Relaxed structures: amorphous SiO2/HfO2 with an oxide layer of 50% B and 50% Sn

Each slab has the added oxide between SiO2 below and HfO2 above. Learned potentials melted, quenched and relaxed it. DFT then relaxed only its middle, for up to 12 steps.

A slab (B4Hf24O110Si24Sn4), relaxed in r2SCAN:
166
Lattice="10.5 0 0 0 10.5 0 0 0 29" pbc="T T F"
O 8.244 7.063 5.141
O 8.393 4.509 5.151
O 7.973 9.884 5.226
O 0.347 5.81 5.362
O 7.394 2.097 5.493
O 5.726 4.216 5.626
O 3.001 4.612 5.655
Si 9.213 5.822 5.677
O 9.852 1.128 5.829
Si 7.237 3.66 5.93
Si 8.248 0.815 6.002
Si 8.273 8.459 5.982
O 0.649 3.451 6.073
Si 1.443 4.853 6.165
O 4.195 2.248 6.262
Si 4.308 3.884 6.349
O 9.821 8.393 6.419
Si 0.405 1.994 6.709
O 1.873 1.411 6.96
O 1.326 9.439 7.229
Si 3.43 1.327 7.35
O 9.158 5.789 7.304
O 7.431 8.527 7.398
O 7.485 3.846 7.542
O 3.8 10.243 7.454
O 7.784 0.582 7.555
O 1.698 5.361 7.696
Si 0.031 8.687 7.822
O 4.382 4.26 7.953
O 3.086 7.684 8.017
O 10.147 2.132 8.105
Si 2.68 9.255 8.077
Si 8.338 4.94 8.4
Si 7.905 9.722 8.436
Si 1.965 6.646 8.635
O 0.535 7.417 8.692
O 3.798 1.893 8.822
O 9.495 9.501 8.766
Si 4.489 3.304 9.277
O 7.47 5.985 9.29
O 9.219 4.151 9.478
Si 10.065 2.81 9.629
O 2.384 9.574 9.641
O 6.891 9.869 9.63
O 5.873 3.183 10.127
O 2.015 6.008 10.123
O 0.964 3.355 10.336
O 3.441 3.935 10.252
O 9.328 1.754 10.641
Sn 1.591 0.44 10.797
Si 2.094 4.528 10.791
Si 7.512 6.363 10.886
Si 6.64 9.359 11.127
O 6.738 7.771 11.166
O 9.004 6.616 11.402
O 5.2 9.816 11.621
Si 6.121 3.679 11.712
O 6.699 5.196 11.659
O 10.499 10.275 11.768
Si 9.186 0.721 11.933
O 3.015 0.812 12.028
O 7.772 10.261 11.974
O 4.682 3.548 12.395
O 2.316 4.736 12.374
O 7.108 2.779 12.627
Si 4.091 10.315 12.723
O 1.283 7.307 13.044
Hf 10.035 6.346 13.061
O 9.739 4.428 13.194
Si 3.579 4.239 13.339
O 3.36 8.993 13.296
O 8.991 1.347 13.398
O 4.919 0.673 13.786
Hf 6.898 0.699 13.958
Si 2.123 8.223 14.04
O 2.855 3.141 14.225
Sn 8.468 3.339 14.227
O 4.401 5.258 14.257
O 9.132 7.179 14.512
O 1.134 9.382 14.639
O 6.926 9.651 15.023
O 1.81 1.381 15.136
O 7.487 4.834 15.177
O 2.765 7.339 15.225
B 2.681 2.413 15.338
O 7.125 2.045 15.354
O 9.738 2.747 15.661
Si 1.372 0.01 15.767
Hf 5.472 5.29 15.933
O 6.503 7.023 16.043
O 10.131 5.062 16.203
Hf 8.6 6.319 16.227
B 10.284 3.736 16.414
O 3.299 2.698 16.501
B 2.83 6.854 16.503
Hf 6.041 8.86 16.645
O 0.08 0.083 16.76
O 2.394 9.868 16.85
O 3.85 6.053 16.938
O 5.723 3.813 17.153
Sn 6.718 2.166 17.401
O 5.567 0.361 17.516
O 0.528 3.253 17.474
O 1.903 7.149 17.467
O 9.668 7.658 17.626
O 4.382 8.418 17.698
B 3.092 2.699 17.884
O 8.115 0.713 17.958
Hf 0.783 8.87 17.959
O 8.496 3.152 18.104
O 7.689 5.837 18.107
O 7.235 8.744 18.128
Hf 9.916 1.538 18.158
O 2.837 3.866 18.515
Sn 3.74 10.208 18.502
O 3.072 1.546 18.62
Hf 3.432 7.036 19.185
Hf 8.337 7.426 19.235
Hf 1.038 4.246 19.298
O 2.328 8.941 19.33
O 10.31 10.069 19.293
O 6.427 2.284 19.456
Hf 7.702 4.32 19.546
Hf 6.9 10.462 19.452
O 9.793 5.301 19.63
O 5.035 6.035 19.702
O 0.318 2.362 19.788
O 5.109 9.643 19.887
O 1.825 6.067 20.001
O 7.724 9.007 20.543
O 7.417 6.308 20.736
O 9.665 7.654 20.797
O 8.765 3.527 21.096
O 3.765 4.087 21.243
Hf 10.191 9.617 21.317
O 3.783 0.708 21.403
O 6.396 0.706 21.352
O 9.103 0.81 21.381
O 6.294 4.153 21.362
O 3.833 7.557 21.367
O 1.011 4.18 21.586
Hf 0.342 6.176 21.569
Hf 5.273 2.434 21.739
Hf 10.441 2.378 21.846
Hf 5.379 5.967 21.769
O 1.083 0.521 21.91
O 1.105 8.125 22.116
Hf 5.18 9.647 22.081
Hf 7.954 7.389 22.44
O 5.979 7.915 22.57
Hf 7.865 4.081 22.764
O 9.258 5.813 22.776
Hf 7.733 0.767 22.917
Hf 2.559 4.183 22.888
O 8.693 9.288 22.879
Hf 2.659 0.903 23.049
Hf 2.799 7.53 23.025
O 6.627 2.519 23.247
O 3.906 2.504 23.279
O 3.984 5.795 23.288
O 6.828 5.755 23.266
O 1.53 5.938 23.33
O 9.102 2.437 23.398
O 1.428 2.513 23.451
O 3.36 9.484 23.474
O 6.117 10.324 23.657

A slab (B4Hf24O110Si24Sn4), relaxed in r2SCAN:
166
Lattice="10.5 0 0 0 10.5 0 0 0 29" pbc="T T F"
O 4.413 2.258 5.235
O 3.94 5.146 5.285
O 2.058 3.404 5.424
O 4.41 7.723 5.539
O 5.436 10.142 5.626
O 2.868 0.084 5.696
O 1.858 6.798 5.694
O 9.622 7.086 5.743
Si 3.628 3.621 5.769
O 0.536 1.276 5.933
O 7.02 7.79 5.901
Si 4.308 0.776 5.984
Si 3.434 6.524 6.021
O 0.703 9.109 6.114
Si 5.616 8.594 6.19
O 10.113 3.799 6.265
Si 0.883 2.815 6.353
O 7.891 5.193 6.374
Si 0.564 7.515 6.371
Si 1.424 10.497 6.432
Si 8.194 6.815 6.495
Si 8.693 3.921 7.038
O 8.135 2.381 7.086
O 3.928 3.719 7.358
O 4.317 1.161 7.575
O 3.536 6.479 7.631
O 5.439 8.671 7.807
O 1.507 2.741 7.869
O 0.491 7.145 7.967
O 1.609 0.13 8.054
O 6.822 0.281 8.104
O 8.406 7.182 8.075
Si 4.563 2.6 8.312
Si 7.302 1.797 8.37
O 6.127 2.892 8.41
O 8.848 4.271 8.599
Si 1.221 1.483 8.856
Si 9.74 7.282 9.014
Si 6.03 9.64 8.957
Si 3.989 6.409 9.166
O 10.173 1.417 9.281
O 5.492 5.781 9.341
O 4.122 2.651 9.847
O 7.835 1.826 9.901
O 7.068 8.864 9.913
O 4.813 10.178 9.902
O 2.931 5.474 9.967
O 4.056 7.766 10.047
O 9.965 8.561 10.009
Si 8.854 4.67 10.14
O 9.575 6.11 10.146
O 1.951 1.45 10.296
Si 9.303 1.996 10.518
O 7.358 4.528 10.743
Si 6.084 5.509 10.839
O 9.721 3.523 10.871
Si 4.287 9.062 10.991
Si 3.159 2.219 11.058
Si 3.189 5.035 11.512
O 6.786 6.781 11.532
Si 6.964 8.366 11.456
Si 9.931 8.595 11.648
O 2.606 3.561 11.741
O 4.818 5.049 11.756
O 2.927 9.222 11.807
O 9.391 1.199 11.907
O 5.564 8.956 12.039
O 8.382 8.733 12.148
O 3.775 1.311 12.238
O 0.243 7.414 12.324
O 0.279 9.856 12.272
B 0.006 0.694 12.481
O 2.401 5.967 12.542
Sn 2.505 0.091 13.126
O 0.951 1.34 13.2
Si 1.044 6.41 13.297
O 10.448 5.236 13.534
O 8.812 2.879 14.595
O 1.582 7.08 14.665
O 2.834 9.837 14.868
Sn 9.317 4.749 15.021
O 8.944 9.099 15.217
B 7.706 9.404 15.74
O 6.732 8.472 15.803
B 10.076 9.601 15.816
O 7.776 5.528 15.909
Hf 2.517 8.235 15.942
O 10.306 0.467 15.994
O 4.466 7.718 16.114
Sn 8.784 1.828 16.201
O 7.479 0.206 16.263
O 0.197 4.674 16.382
O 0.54 8.873 16.434
B 5.757 7.785 16.505
O 8.382 3.376 17.496
O 6.132 7.005 17.643
O 2.343 6.64 17.842
O 2.55 9.254 17.845
Hf 7.483 5.294 17.876
O 2.335 4.05 17.986
O 5.578 4.387 17.976
O 2.22 1.222 18.051
O 9.279 1.221 18.123
Hf 0.644 5.347 18.121
O 9.039 9.268 18.084
O 5.69 9.436 18.105
Hf 0.526 10.459 18.149
O 5.672 1.434 18.161
O 9.285 6.306 18.175
Sn 3.86 5.219 18.425
Hf 4.03 0.106 18.495
Hf 7.403 10.496 18.491
O 0.298 3.81 19.401
Hf 2.145 2.629 19.512
Hf 9.1 2.72 19.521
Hf 9.204 7.847 19.513
Hf 2.284 7.978 19.533
Hf 5.739 2.864 19.56
Hf 5.803 7.97 19.563
O 0.562 9.059 19.576
O 7.491 3.952 19.695
O 3.935 3.809 19.902
O 4.065 6.596 19.878
O 7.397 6.596 19.903
O 3.978 9.132 19.921
O 0.485 1.288 19.965
O 3.897 1.341 20.041
O 7.478 1.366 20.011
O 0.624 6.584 19.953
O 7.443 9.114 19.959
O 2.226 2.471 21.647
O 5.727 2.469 21.644
O 9.228 2.469 21.645
O 5.725 7.72 21.649
O 2.226 7.722 21.654
O 9.231 7.719 21.652
O 2.228 5.196 21.847
O 5.727 5.195 21.845
O 9.23 5.194 21.844
O 2.229 10.444 21.844
O 5.729 10.443 21.841
O 9.232 10.442 21.844
Hf 0.48 1.058 22.131
Hf 3.979 1.058 22.129
Hf 7.481 1.057 22.129
Hf 0.479 6.31 22.138
Hf 3.978 6.31 22.137
Hf 7.479 6.308 22.135
Hf 2.228 3.722 23.233
Hf 5.728 3.72 23.23
Hf 9.229 3.72 23.231
Hf 2.229 8.975 23.237
Hf 5.729 8.973 23.233
Hf 9.231 8.972 23.235
O 0.476 2.426 23.603
O 3.981 2.428 23.6
O 7.478 2.428 23.598
O 0.477 7.677 23.613
O 3.984 7.679 23.609
O 7.476 7.68 23.604
O 0.479 4.867 23.66
O 3.977 4.868 23.66
O 7.478 4.868 23.658
O 0.481 10.119 23.66
O 3.978 10.121 23.657
O 7.48 10.12 23.656

A slab (B4Hf24O110Si24Sn4), relaxed in r2SCAN:
166
Lattice="10.5 0 0 0 10.5 0 0 0 29" pbc="T T F"
O 0.461 9.756 5.174
O 0.655 1.933 5.279
O 9.621 7.134 5.369
O 3.019 0.403 5.606
O 9.746 4.379 5.673
Si 1.363 0.512 5.783
Si 9.87 8.713 5.867
O 8.379 9.39 5.857
Si 10.28 2.947 6.264
Si 9.252 5.818 6.317
O 5.738 10.232 6.286
O 7.651 5.815 6.722
O 3.642 8.702 6.725
Si 4.124 10.233 6.664
O 8.962 2.128 6.802
O 4.944 6.432 6.8
Si 7.14 9.61 6.914
O 2.16 6.698 7.263
O 0.056 8.493 7.32
O 1.25 0.537 7.399
Si 3.674 7.267 7.435
Si 6.43 6.566 7.515
O 0.745 3.134 7.579
O 6.796 8.162 7.578
O 10.139 5.967 7.673
Si 0.728 7.141 7.916
O 7.773 0.113 8.028
O 4.055 0.388 8.157
Si 8.644 1.46 8.254
Si 0.999 1.764 8.436
O 6.143 5.999 9.036
O 3.961 7.389 9.03
O 10.056 1.291 9.147
O 7.734 2.473 9.17
O 2.265 1.842 9.406
O 2.218 9.729 9.398
Si 3.19 0.482 9.48
O 0.945 7.465 9.496
Si 1.553 8.684 10.415
Si 6.573 6.007 10.58
Si 3.706 6.872 10.602
O 4.184 0.466 10.732
Si 7.467 2.89 10.751
O 7.19 4.52 10.915
O 7.619 7.216 10.864
O 2.719 5.614 11.041
O 8.311 9.936 11.024
O 6.077 2.206 11.295
O 5.14 6.443 11.254
O 2.844 8.102 11.261
O 0.465 9.475 11.257
Sn 9.842 0.633 11.511
O 8.738 2.315 11.566
O 0.997 1.646 11.829
Si 4.709 1.552 11.797
Si 7.915 8.545 11.77
O 3.515 2.6 12.038
Si 2.061 5.498 12.535
Si 2.025 2.478 12.726
O 9.184 8.125 12.685
O 6.573 8.77 12.674
O 1.518 4.015 12.843
O 0.807 6.522 12.761
O 4.86 0.768 13.262
Si 0.041 7.753 13.45
O 3.215 5.864 13.631
O 7.886 0.583 13.743
O 1.141 8.927 13.795
O 10.297 0.369 13.957
Sn 6.29 10.069 14.104
O 2.249 1.708 14.168
B 0.756 10.02 14.5
O 4.245 3.523 14.721
Si 9.001 0.939 14.847
O 9.912 7.511 14.936
O 4.326 7.745 14.939
Sn 3.986 1.621 15.098
O 9.055 2.527 15.084
Si 3.509 6.325 15.126
O 6.495 3.858 15.305
B 5.214 4.217 15.329
O 6.544 8.477 15.503
O 5.8 0.826 15.667
O 1.119 10.217 15.798
B 5.252 8.044 15.914
O 4.764 5.437 15.955
O 2.218 6.176 16.069
O 8.846 0.028 16.193
Hf 8.521 7.66 16.213
O 3.706 10.32 16.233
Sn 8.082 3.615 16.401
O 8.52 5.681 16.359
Si 2.259 9.96 16.889
O 4.912 7.847 17.192
O 4.074 2.358 17.328
O 2.142 8.529 17.647
O 9.461 2.677 17.709
Hf 5.232 0.66 17.773
O 6.958 2.073 17.757
O 9.859 7.66 17.783
Hf 1.508 6.179 17.938
O 6.894 10.037 17.926
O 6.957 4.668 18.014
O 7.139 7.257 17.973
O 2.325 0.577 18.088
Hf 5.281 6.027 18.126
Hf 8.598 0.687 18.183
O 10.344 5.07 18.231
O 0.05 0.143 18.614
Hf 8.593 5.88 18.602
O 3.36 6.374 18.588
O 1.881 4.175 18.888
B 1.382 0.442 19.165
Hf 3.41 2.951 19.17
O 4.772 9.659 19.205
O 4.902 4.298 19.32
Hf 10.345 3.347 19.384
Hf 3.284 8.322 19.436
Hf 6.749 8.666 19.433
Hf 6.796 3.196 19.49
Hf 10.339 8.743 19.548
O 8.523 9.678 19.669
O 5.161 1.757 19.766
O 1.337 7.178 19.82
O 1.439 1.763 19.871
O 8.505 1.853 19.935
O 8.571 4.355 19.913
O 5.25 7.181 19.888
O 8.607 7.228 20.037
O 1.688 9.757 19.974
O 3.303 3.028 21.567
O 6.805 3.029 21.567
O 10.306 3.027 21.57
O 3.306 8.278 21.565
O 6.809 8.28 21.564
O 10.309 8.28 21.563
O 3.305 0.501 21.76
O 6.808 0.503 21.761
O 10.305 0.5 21.763
O 3.306 5.752 21.762
O 6.804 5.751 21.762
O 10.303 5.752 21.764
Hf 5.056 1.616 22.049
Hf 1.555 6.865 22.047
Hf 5.055 6.867 22.048
Hf 8.553 6.865 22.05
Hf 1.555 1.615 22.051
Hf 8.557 1.617 22.052
Hf 3.305 9.53 23.149
Hf 6.806 9.53 23.149
Hf 3.305 4.279 23.152
Hf 6.803 4.279 23.152
Hf 10.304 4.279 23.153
Hf 10.305 9.527 23.151
O 1.555 2.984 23.524
O 5.054 2.983 23.522
O 8.556 2.985 23.524
O 1.555 8.234 23.518
O 5.057 8.235 23.519
O 8.556 8.234 23.52
O 1.556 0.175 23.577
O 5.055 0.175 23.574
O 8.555 0.176 23.579
O 1.555 5.425 23.575
O 5.055 5.425 23.576
O 8.551 5.425 23.578

A slab (B4Hf24O110Si24Sn4), relaxed in r2SCAN:
166
Lattice="10.5 0 0 0 10.5 0 0 0 29" pbc="T T F"
O 3.448 8.718 5.176
O 0.634 7.739 5.33
O 6.03 9.548 5.305
O 8.596 8.468 5.664
O 4.009 0.845 5.772
O 7.993 0.663 5.937
Si 2.166 7.961 5.901
Si 4.506 9.771 5.887
O 9.42 3.087 6.055
O 9.349 5.873 6.147
O 2.666 6.396 6.128
Si 7.485 9.611 6.078
O 3.148 3.468 6.239
Si 9.773 7.464 6.22
O 10.472 0.589 6.321
Si 9.185 1.55 6.615
Si 3.411 1.947 6.834
Si 2.521 4.906 6.835
Si 9.834 4.478 6.861
O 0.948 4.583 7.009
O 1.863 9.152 7.016
Si 1.078 0.036 7.377
O 2.069 1.305 7.492
O 4.611 9.432 7.484
O 7.209 9.273 7.641
O 10.144 7.732 7.796
O 4.399 2.02 8.132
O 8.902 1.745 8.215
O 3.348 5.159 8.193
O 9.188 4.302 8.349
Si 5.838 8.989 8.439
O 0.243 10.16 8.717
O 5.655 7.423 8.827
Si 10.185 8.702 9.114
Si 9.129 2.958 9.266
O 5.722 3.689 9.41
Si 4.545 2.603 9.623
Si 3.265 5.06 9.807
O 5.799 9.838 9.799
O 8.878 9.085 10.004
O 3.25 3.468 10.123
O 0.675 7.971 10.112
O 10.382 2.669 10.236
Si 5.841 6.666 10.264
O 7.965 3.08 10.367
O 1.99 5.816 10.42
O 7.06 5.604 10.47
O 4.492 5.831 10.521
Si 6.71 4.031 10.639
O 4.977 1.66 10.89
Si 1.684 7.247 11.098
O 2.927 8.298 11.278
Si 6.041 9.389 11.331
O 6.096 7.779 11.393
Si 8.92 9.699 11.529
O 9.791 0.556 11.732
Si 10.272 2.131 11.78
O 7.384 10.059 11.899
O 6.062 3.631 12.088
O 1.288 2.331 12.288
O 4.83 9.85 12.285
Si 5.273 2.226 12.434
O 1.029 6.979 12.531
O 9.347 8.469 12.467
Si 3.329 9.287 12.499
O 2.424 0.098 12.705
O 9.387 3.026 12.815
O 3.803 2.406 13.091
Si 2.383 1.639 13.216
Si 10.249 7.481 13.377
O 6.181 1.41 13.508
O 9.475 6.146 13.844
O 3.289 8.417 13.838
Hf 9.067 4.295 14.292
O 0.291 8.473 14.538
O 6.334 8.613 14.558
O 1.913 1.67 14.766
Sn 6.199 0.05 14.926
O 6.267 6.285 14.95
O 7.271 4.195 14.967
B 5.806 7.528 15.209
B 6.182 4.95 15.36
B 10.042 9.057 15.539
O 2.224 4.8 15.677
Sn 3.117 8.822 15.695
O 10.198 10.39 15.741
O 4.394 0.09 15.841
O 10.154 3.772 15.873
O 2.05 7.168 16.032
Sn 1.575 2.999 16.12
O 5.172 4.392 16.061
O 4.765 7.694 16.144
O 7.55 0.378 16.276
O 9.194 8.248 16.28
B 2.438 5.932 16.401
Hf 9.236 0.641 17.335
O 3.09 2.462 17.459
O 3.182 5.813 17.619
O 2.902 9.392 17.594
O 0.518 2.238 17.73
O 8.43 2.496 17.758
O 8.511 5.751 17.819
O 5.625 2.247 17.904
O 0.522 5.799 17.898
Hf 4.417 0.6 17.971
Hf 4.573 4.064 17.956
Sn 9.754 7.467 18.021
O 5.666 5.894 18.097
O 5.532 9.346 18.055
Hf 9.636 4.087 18.152
O 10.497 9.419 18.184
Hf 4.502 7.542 18.256
O 8.183 0.372 19.097
O 8.152 7.771 19.236
Hf 7.083 2.314 19.343
O 3.017 0.613 19.401
Hf 1.818 2.299 19.396
Hf 1.862 5.811 19.41
Hf 7.156 5.822 19.401
Hf 1.595 9.427 19.365
O 3.003 4.073 19.463
O 2.941 7.595 19.511
Hf 6.938 9.379 19.492
O 8.249 4.067 19.677
O 0.453 4.017 19.796
O 5.753 4.022 19.762
O 0.442 7.523 19.841
O 5.719 0.634 19.874
O 0.571 0.677 19.941
O 5.719 7.588 19.925
O 1.627 2.346 21.52
O 6.877 2.336 21.521
O 1.63 5.835 21.514
O 6.879 5.838 21.517
O 1.629 9.338 21.519
O 6.88 9.332 21.52
O 4.352 2.336 21.713
O 9.6 2.341 21.711
O 4.354 5.836 21.71
O 9.603 5.838 21.707
O 4.354 9.335 21.711
O 9.605 9.341 21.713
Hf 0.218 0.591 22.003
Hf 5.468 0.585 22.004
Hf 0.221 4.09 22.001
Hf 5.469 4.087 22.003
Hf 0.221 7.587 21.998
Hf 5.472 7.585 22.004
Hf 2.884 2.337 23.102
Hf 8.134 2.338 23.104
Hf 2.885 5.835 23.099
Hf 8.137 5.836 23.101
Hf 2.885 9.334 23.101
Hf 8.135 9.336 23.102
O 1.591 0.593 23.473
O 4.031 0.584 23.526
O 6.841 0.587 23.474
O 9.282 0.589 23.529
O 1.592 4.093 23.476
O 4.034 4.086 23.527
O 6.843 4.09 23.474
O 9.285 4.088 23.526
O 1.593 7.587 23.47
O 4.034 7.585 23.527
O 6.844 7.587 23.477
O 9.285 7.586 23.523

A slab (B4Hf24O110Si24Sn4), relaxed in r2SCAN:
166
Lattice="10.5 0 0 0 10.5 0 0 0 29" pbc="T T F"
O 0.962 0.732 5.324
O 6.463 9.793 5.271
O 8.982 10.395 5.332
O 8.366 7.775 5.509
O 3.79 0.089 5.553
O 9.45 2.54 5.573
O 7.145 3.904 5.652
Si 7.912 9.303 5.85
Si 9.97 1.032 5.932
O 9.337 5.275 5.882
O 4.889 5.607 5.955
O 4.597 8.189 5.999
Si 5.062 9.721 6.109
Si 2.286 0.317 6.189
O 4.737 3.018 6.195
Si 8.681 3.822 6.22
Si 5.747 4.28 6.386
Si 9.066 6.73 6.564
Si 4.341 6.861 6.86
O 0.046 7.358 6.894
O 1.889 9.407 6.9
O 2.49 1.681 7.062
O 2.732 6.909 7.205
Si 3.699 2.698 7.385
O 9.979 0.842 7.548
Si 1.471 7.931 7.457
O 7.829 9.237 7.484
O 5.452 10.163 7.648
O 8.748 3.639 7.839
O 8.011 6.479 7.823
O 3.157 4.156 7.925
O 6.177 4.528 7.937
O 5.326 6.929 8.169
Si 6.609 5.971 8.544
Si 6.807 9.943 8.538
O 4.516 2.015 8.604
O 0.675 4.201 8.564
Si 9.384 0.813 9.037
O 1.086 8.074 9.036
O 7.746 0.686 9.059
Si 9.753 3.647 9.097
Si 2.15 4.174 9.223
O 9.814 2.179 9.753
O 6.529 9.016 9.814
O 10.211 10.194 9.834
O 2.485 2.791 10.03
Si 10.453 8.619 10.049
O 6.922 5.846 10.092
O 8.93 8.014 10.057
Si 4.002 2.159 10.168
O 2.224 5.365 10.331
O 9.323 4.504 10.386
O 3.98 0.707 10.857
Si 7.701 8.674 10.881
O 4.865 3.166 11.123
O 0.425 8.285 11.523
Si 6.886 5.997 11.686
O 8.036 9.873 11.917
Si 9.469 4.458 11.992
Si 2.014 5.406 11.962
O 7.018 7.607 11.958
O 5.448 5.527 12.172
O 2.587 9.526 12.232
Si 3.899 10.468 12.311
O 0.456 5.019 12.354
O 8.171 5.342 12.44
Si 4.692 4.101 12.462
O 5.204 9.54 12.524
O 3.101 4.42 12.64
O 2.318 6.873 12.565
Si 1.593 8.329 12.627
O 9.215 3.003 12.754
O 3.769 1.097 13.472
Sn 6.891 9.327 13.451
O 5.43 3.574 13.778
O 0.851 8.586 14.029
Sn 10.114 1.981 14.127
O 1.352 2.854 14.09
O 8.123 8.273 14.512
O 9.257 0.337 14.616
O 6.321 0.075 14.935
O 3.753 9.306 15.006
Sn 4.362 0.684 15.311
B 1.012 3.424 15.299
Hf 9.848 8.367 15.411
O 4.738 5.75 15.629
O 7.484 2.724 15.696
Hf 5.786 3.849 15.723
O 1.5 4.608 15.693
O 0.062 6.545 15.724
B 1.239 5.939 15.781
O 0.046 2.665 15.956
O 2.456 6.645 15.969
Hf 7.761 0.922 16.136
O 4.537 2.448 16.139
B 3.597 5.789 16.32
O 0.919 9.499 16.44
Sn 2.728 8.74 16.553
O 3.594 0.145 17.308
O 9.012 8.736 17.31
O 3.568 5.174 17.528
O 6.464 0.58 17.627
O 6.417 4.678 17.569
O 9.109 1.054 17.729
O 4.048 7.966 17.754
O 6.486 8.003 17.898
O 9.292 4.296 17.957
Hf 10.411 2.719 18.155
Hf 5.403 6.292 18.224
Hf 5.276 9.6 18.343
Hf 0.025 9.693 18.322
O 1.842 3.079 18.45
O 0.894 7.982 18.751
O 1.053 0.781 18.901
Hf 2.942 1.228 19.299
Hf 7.827 4.356 19.27
O 1.223 5.713 19.317
B 0.423 6.791 19.254
Hf 7.957 8.054 19.335
O 6.797 2.687 19.422
Hf 2.838 4.609 19.407
Hf 7.771 1.023 19.463
O 7.003 6.227 19.558
O 9.595 6.679 19.694
O 4.284 6.01 19.828
O 6.747 9.725 19.76
O 4.06 10.114 19.812
O 9.343 2.626 19.867
O 3.937 2.845 19.862
O 9.264 9.749 19.854
O 2.864 1.046 21.51
O 8.117 1.052 21.496
O 2.865 4.536 21.517
O 8.118 4.548 21.496
O 2.867 8.034 21.509
O 8.12 8.046 21.493
O 0.142 1.048 21.705
O 5.388 1.048 21.694
O 0.143 4.546 21.709
O 5.39 4.546 21.699
O 0.146 8.049 21.7
O 5.391 8.044 21.69
Hf 4.27 2.796 21.995
Hf 9.527 2.798 21.988
Hf 4.273 6.294 21.995
Hf 9.528 6.298 21.984
Hf 4.274 9.794 21.987
Hf 9.53 9.798 21.985
Hf 1.61 1.044 23.096
Hf 6.858 1.049 23.078
Hf 1.608 4.543 23.101
Hf 6.862 4.549 23.081
Hf 1.61 8.043 23.094
Hf 6.861 8.048 23.076
O 8.15 6.302 23.448
O 8.149 9.799 23.446
O 0.458 2.795 23.525
O 2.901 2.789 23.474
O 5.71 2.798 23.515
O 8.149 2.802 23.453
O 0.457 6.298 23.521
O 2.9 6.293 23.469
O 5.71 6.301 23.515
O 0.459 9.796 23.522
O 2.901 9.79 23.458
O 5.71 9.798 23.508
